Relaxed point defects in GaVO2 (R-3m)

Each is one defect in a periodic cell, named by the atoms that it adds and removes. Nearby atoms may have rearranged, and its site needn't be the most stable one. Unless it was free, the lattice is the bulk crystal's, which may come from another functional.

One O vacancy (Ga24O47V24), relaxed in r2SCAN:
95
Lattice="-8.6887 1.6624 -6.3467 0 -3.3249 12.6934 0 6.4602 12.644" pbc="T T T"
Ga -8.682 1.646 -6.186
V -7.311 0.927 -3.253
O -7.283 2.455 -2.036
Ga -5.785 0.007 -0.028
Ga -7.246 2.449 -0.02
Ga -4.369 2.452 -0.025
O -2.817 -0.01 2.048
O -7.285 2.445 2.024
O -4.39 2.441 2.037
O -8.658 -0.018 2.083
O -5.742 -0.009 2.067
O -8.656 4.891 2.053
V -5.848 1.609 3.14
V -2.936 1.611 3.148
V -0.006 1.555 3.111
V -7.18 4.047 3.14
O -1.443 0.767 4.22
O -5.763 3.226 4.24
O -2.857 3.237 4.249
O -7.267 5.673 4.238
O -7.269 0.794 4.253
O -4.355 0.789 4.26
O -8.647 3.22 4.269
Ga -5.773 -1.66 6.336
Ga -2.881 -1.662 6.346
Ga -7.246 0.779 6.313
Ga -4.343 0.797 6.325
Ga -1.453 0.784 6.293
Ga -8.682 3.206 6.309
Ga -5.791 3.22 6.303
Ga -2.873 3.23 6.316
Ga -7.261 5.657 6.316
Ga -4.369 5.666 6.304
O -5.813 -1.672 8.403
O -2.875 -1.686 8.424
O -7.263 0.777 8.378
O -4.37 0.768 8.392
O -1.468 0.778 8.384
O -8.653 3.226 8.363
O -5.788 3.229 8.384
O -2.878 3.221 8.38
O -7.276 5.674 8.389
O -4.376 5.66 8.368
V -5.874 -0.052 9.506
V -2.957 -0.054 9.499
V -0.065 -0.038 9.499
V -7.189 2.403 9.494
V -4.292 2.396 9.491
V -1.386 2.386 9.49
V -5.857 4.823 9.488
V -2.96 4.842 9.482
V -0.054 4.875 9.507
O -5.822 6.478 10.524
O -4.415 -0.884 10.608
O -1.506 -0.884 10.62
O -8.667 1.542 10.568
O -5.742 1.559 10.601
O -2.844 1.559 10.596
O -7.285 4.001 10.61
O -4.41 4.015 10.596
O -1.508 4.002 10.587
O -8.653 6.476 10.552
O -2.862 6.454 10.58
Ga -1.473 3.997 12.636
Ga -8.663 6.458 12.644
Ga -2.89 6.456 12.631
Ga -1.48 -0.885 12.688
Ga -8.665 1.564 12.667
Ga -5.782 1.568 12.666
Ga -2.871 1.557 12.655
Ga -7.25 4.011 12.66
Ga -4.364 4.008 12.661
O -5.735 1.569 14.723
O -2.836 1.572 14.726
O -7.283 4.015 14.705
O -4.392 4.012 14.713
O -1.495 4.012 14.696
O -1.473 -0.884 14.752
V -1.326 5.624 15.745
V -4.276 0.733 15.829
V -1.38 0.755 15.837
V -5.854 3.18 15.823
V -2.947 3.184 15.829
V -0.059 3.166 15.822
V -7.192 5.602 15.836
V -4.266 5.626 15.812
O -4.36 2.356 16.936
O -1.462 2.355 16.945
O -5.756 4.798 16.924
O -2.821 4.819 16.903
O -8.652 4.789 17.016
Ga -1.46 2.349 19.015
O -1.464 2.351 21.077
V -4.318 3.957 22.162
V -1.375 3.952 22.197
